Relaxed surfaces of Sc2InAl (Fm-3m)

Miller indices refer to the conventional cell with roughly a = 6.9 Å. A slab's termination, or an adsorbate's site, needn't be the most stable one. Unless it was free, the lattice is the bulk crystal's, which may come from another functional.

A (110) slab (6 Al, 6 In and 12 Sc atoms), relaxed in r2SCAN:
24
Lattice="4.9004 0 0 0 6.9302 0 0 0 27.1509" pbc="T T F"
Sc 2.45 1.771 7.305
Sc 2.45 5.159 7.305
In 0 0 7.392
Al 0 3.465 7.502
Al 2.45 0 9.752
In 2.45 3.465 9.782
Sc 0 1.711 9.975
Sc 0 5.219 9.975
Sc 2.45 1.724 12.271
Sc 2.45 5.206 12.271
Al 0 3.465 12.42
In 0 0 12.458
Al 2.45 0 14.731
In 2.45 3.465 14.693
Sc 0 1.741 14.88
Sc 0 5.189 14.88
Sc 2.45 1.754 17.176
Sc 2.45 5.176 17.176
In 0 0 17.368
Al 0 3.465 17.399
Al 2.45 0 19.649
Sc 0 1.694 19.846
In 2.45 3.465 19.759
Sc 0 5.236 19.846

A (100) slab (4 Al, 4 In and 8 Sc atoms), relaxed in r2SCAN with the first 8 atoms held:
16
Lattice="4.9004 0 0 0 4.9004 0 0 0 27.0278" pbc="T T F"
Sc 2.45 0 10.915
Sc 0 2.45 10.915
In 0 0 12.648
Al 2.45 2.45 12.648
Sc 2.45 0 14.38
Sc 0 2.45 14.38
Al 0 0 16.113
In 2.45 2.45 16.113
Sc 2.45 0 7.496
Sc 0 2.45 7.496
Al 0 0 9.12
In 2.45 2.45 9.154
Sc 2.45 0 17.879
Sc 0 2.45 17.879
Al 2.45 2.45 19.388
In 0 0 19.555

A (111) slab (8 Al, 8 In and 16 Sc atoms), relaxed in r2SCAN:
32
Lattice="4.9004 0 0 0 8.4877 0 0 0 30.9045" pbc="T T F"
In 0 8.388 7.597
Sc 2.45 6.807 8.362
Sc 0 2.819 8.539
Al 2.45 1.252 9.154
Al 0 5.614 9.432
Sc 2.45 4.062 10.257
Sc 0 8.477 10.528
In 2.45 6.898 11.358
In 0 2.867 11.53
Sc 2.45 1.306 12.358
Sc 0 5.668 12.554
Al 2.45 4.159 13.334
Al 0 0.031 13.512
Sc 2.45 7.009 14.392
Sc 0 2.865 14.535
In 2.45 1.352 15.339
In 0 5.721 15.566
Sc 2.45 4.208 16.37
Sc 0 0.064 16.513
Al 2.45 7.042 17.392
Al 0 2.914 17.571
Sc 2.45 1.405 18.35
Sc 0 5.767 18.546
In 2.45 4.206 19.374
In 0 0.175 19.546
Sc 2.45 7.084 20.377
Sc 0 3.011 20.648
Al 2.45 1.459 21.472
Al 0 5.821 21.751
Sc 2.45 4.254 22.365
Sc 0 0.266 22.542
In 2.45 7.173 23.308

A (331) slab (14 Al, 14 In and 28 Sc atoms), relaxed in r2SCAN with the first 22 atoms held:
56
Lattice="9.8007 0 0 2.4502 10.6801 0 0 0 26.0292" pbc="T T F"
Sc 2.45 6.183 11.027
Sc 7.351 6.183 11.027
Al 4.9 4.497 11.425
Al 9.801 4.497 11.425
Sc 2.45 2.811 11.822
Sc 7.351 2.811 11.822
In 4.9 1.124 12.22
In 9.801 1.124 12.22
Sc 4.9 10.118 12.617
Sc 9.801 10.118 12.617
Al 2.45 8.432 13.015
Al 7.351 8.432 13.015
Sc 4.9 6.745 13.412
Sc 9.801 6.745 13.412
In 2.45 5.059 13.81
In 7.351 5.059 13.81
Sc 4.9 3.373 14.207
Sc 9.801 3.373 14.207
Al 2.45 1.686 14.604
Al 7.351 1.686 14.604
Sc 0 0 15.002
Sc 4.9 0 15.002
In 2.427 10.538 7.558
Sc 4.977 9.025 7.944
Sc 9.691 9.019 7.937
Al 2.434 7.478 8.231
Al 7.331 7.305 8.33
Sc 4.792 5.658 8.601
Sc 9.887 5.661 8.613
In 7.324 3.989 8.826
In 2.457 3.808 8.901
Sc 4.964 2.212 9.369
Sc 9.724 2.295 9.369
Al 7.357 0.606 9.743
Al 2.436 0.688 9.67
Sc 7.325 9.715 10.144
Sc 2.472 9.61 10.33
In 4.94 7.884 10.652
In 9.764 7.901 10.651
In 4.861 8.979 15.377
In 9.837 8.962 15.378
Sc 7.329 7.253 15.7
Sc 2.476 7.148 15.885
Al 9.794 5.577 16.286
Al 4.915 5.495 16.359
Sc 7.427 3.888 16.66
Sc 2.387 3.971 16.66
In 4.894 2.376 17.128
In 9.827 2.194 17.203
Sc 2.559 0.526 17.429
Sc 7.264 0.523 17.416
Al 2.47 9.558 17.7
Al 7.367 9.386 17.798
Sc 4.824 7.838 18.085
Sc 9.911 7.844 18.092
In 7.374 6.325 18.472

A (211) slab (8 Al, 8 In and 16 Sc atoms), relaxed in r2SCAN with the first 16 atoms held:
32
Lattice="4.9004 0 0 0 12.0034 0 0 0 24.8023" pbc="T T F"
Sc 0 1 10.279
In 0 4.001 10.279
Sc 0 7.002 10.279
Al 0 10.003 10.279
In 2.45 0 11.694
Sc 2.45 3.001 11.694
Al 2.45 6.002 11.694
Sc 2.45 9.003 11.694
Al 0 2.001 13.108
Sc 0 5.001 13.108
In 0 8.002 13.108
Sc 0 11.003 13.108
Sc 2.45 1 14.523
In 2.45 4.001 14.523
Sc 2.45 7.002 14.523
Al 2.45 10.003 14.523
Sc 0 2.959 7.507
In 0 11.943 7.514
Al 0 5.882 7.624
Sc 0 8.967 7.564
In 2.45 7.741 8.559
Al 2.45 1.807 8.657
Sc 2.45 4.744 8.788
Sc 2.45 10.783 8.868
Sc 0 9.223 15.935
Sc 0 3.258 16.014
Al 0 6.196 16.145
In 0 0.261 16.243
Al 2.45 2.12 17.178
Sc 2.45 11.039 17.238
Sc 2.45 5.043 17.295
In 2.45 8.062 17.288

A (310) slab (10 Al, 10 In and 20 Sc atoms), relaxed in r2SCAN:
40
Lattice="6.9302 0 0 0 10.9575 0 0 0 24.7618" pbc="T T F"
In 0 0.138 7.539
Sc 1.731 5.343 7.583
Sc 5.199 5.343 7.583
Al 3.465 0.071 7.697
In 3.465 3.028 8.007
Al 0 3.153 8.258
Sc 1.757 8.84 8.327
Sc 5.173 8.84 8.327
Al 3.465 6.683 9.527
In 0 6.728 9.557
Sc 1.727 1.219 9.737
Sc 5.204 1.219 9.737
Sc 1.757 4.372 10.554
Sc 5.173 4.372 10.554
Al 0 9.831 10.597
In 3.465 9.84 10.613
In 0 2.344 11.948
Al 3.465 2.313 11.938
Sc 1.743 7.669 11.883
Sc 5.187 7.669 11.883
In 3.465 5.326 12.813
Al 0 5.358 12.823
Sc 1.722 0.001 12.879
Sc 5.208 0.001 12.879
In 0 8.787 14.149
Sc 1.708 3.298 14.208
Sc 5.222 3.298 14.208
Al 3.465 8.797 14.165
Sc 1.738 6.451 15.025
Sc 5.192 6.451 15.025
In 3.465 0.942 15.204
Al 0 0.987 15.235
Sc 1.708 9.788 16.434
Sc 5.222 9.788 16.434
Al 3.465 4.517 16.504
In 0 4.642 16.755
Al 0 7.599 17.065
Sc 1.734 2.327 17.179
Sc 5.196 2.327 17.179
In 3.465 7.532 17.223

A (311) slab (14 Al, 14 In and 28 Sc atoms), relaxed in r2SCAN:
56
Lattice="8.4877 0 0 2.8292 9.3835 0 0 0 29.5267" pbc="T T F"
Al 2.86 4.213 7.834
Sc 8.516 5.215 8.012
Sc 6.784 0.26 8.195
In 5.49 5.581 8.281
In 4.114 1.584 8.429
Sc 1.197 2.191 8.921
Sc 2.887 6.783 8.975
Al 6.849 2.996 9.129
Sc 5.892 8.373 9.55
Al 8.606 7.514 9.671
Sc 4.239 3.82 10.392
In 3.062 9.283 10.469
In 9.894 4.741 10.582
Sc 7.014 5.402 11
Sc 5.742 0.848 11.069
Al 2.772 1.505 11.404
Al 4.322 6.522 11.617
Sc 8.512 2.497 12.06
Sc 9.948 7.327 12.242
In 6.967 8.022 12.427
In 5.795 3.359 12.878
Sc 2.868 4.237 13.163
Sc 4.211 8.966 13.249
Al 8.49 5.065 13.636
Al 7.042 0.547 13.78
Sc 4.139 1.196 14.037
Sc 5.711 5.995 14.316
In 1.415 2.133 14.763
In 2.829 6.824 14.763
Sc 8.435 7.653 15.211
Sc 7.178 3.069 15.489
Al 4.275 3.718 15.746
Al 5.656 8.584 15.891
Sc 1.447 4.682 16.278
Sc 8.449 0.028 16.364
In 5.522 0.906 16.649
In 7.179 5.627 17.1
Sc 4.198 6.322 17.285
Sc 2.804 1.768 17.467
Al 9.824 7.127 17.91
Al 8.545 2.761 18.123
Sc 5.574 3.417 18.458
Sc 7.132 8.247 18.526
In 4.252 8.907 18.945
Sc 7.078 0.445 19.135
In 2.596 4.366 19.057
Al 5.54 6.134 19.856
Sc 8.254 5.276 19.976
Al 4.468 1.269 20.398
Sc 1.632 2.074 20.605
Sc 2.772 6.866 20.552
In 7.203 2.682 21.098
In 8.656 8.067 21.245
Sc 4.533 4.005 21.331
Sc 5.63 8.433 21.515
Al 8.457 0.053 21.693

A (210) slab (14 Al, 14 In and 28 Sc atoms), relaxed in r2SCAN:
56
Lattice="6.9302 0 0 0 15.4963 0 0 0 25.7474" pbc="T T F"
Sc 1.737 2.112 7.623
Sc 5.193 2.112 7.623
In 0 15.309 8.085
In 3.465 7.817 8.289
Al 3.465 15.399 8.258
Al 0 7.742 8.446
Sc 1.697 5.504 8.885
Sc 5.233 5.504 8.885
Sc 1.749 13.08 8.992
Sc 5.182 13.08 8.992
In 0 10.694 9.274
Al 3.465 10.752 9.576
Al 0 3.185 9.702
In 3.465 3.237 9.725
Sc 1.722 0.814 10.562
Sc 5.208 0.814 10.562
Sc 1.735 8.584 10.583
Sc 5.195 8.584 10.583
In 0 6.231 11.302
Al 3.465 6.213 11.293
Al 0 13.948 11.277
In 3.465 13.952 11.32
Sc 1.693 11.604 12.004
Sc 5.237 11.604 12.004
Sc 1.722 3.876 12.098
Sc 5.208 3.876 12.098
In 0 1.55 12.874
Al 3.465 1.55 12.874
Al 0 9.298 12.874
In 3.465 9.298 12.874
Sc 1.722 14.72 13.649
Sc 5.208 14.72 13.649
Sc 1.693 6.991 13.744
Sc 5.237 6.991 13.744
In 3.465 4.643 14.427
In 0 12.365 14.446
Al 0 4.648 14.471
Al 3.465 12.382 14.454
Sc 1.722 2.286 15.185
Sc 5.208 2.286 15.185
Sc 1.735 10.011 15.164
Sc 5.195 10.011 15.164
Al 0 15.41 16.045
In 3.465 15.358 16.023
Al 3.465 7.843 16.172
In 0 7.902 16.473
Sc 1.749 5.515 16.755
Sc 5.182 5.515 16.755
Sc 1.697 13.092 16.862
Sc 5.233 13.092 16.862
Al 0 10.854 17.302
Al 3.465 3.196 17.489
In 3.465 10.778 17.458
In 0 3.286 17.663
Sc 1.737 0.987 18.124
Sc 5.193 0.987 18.124
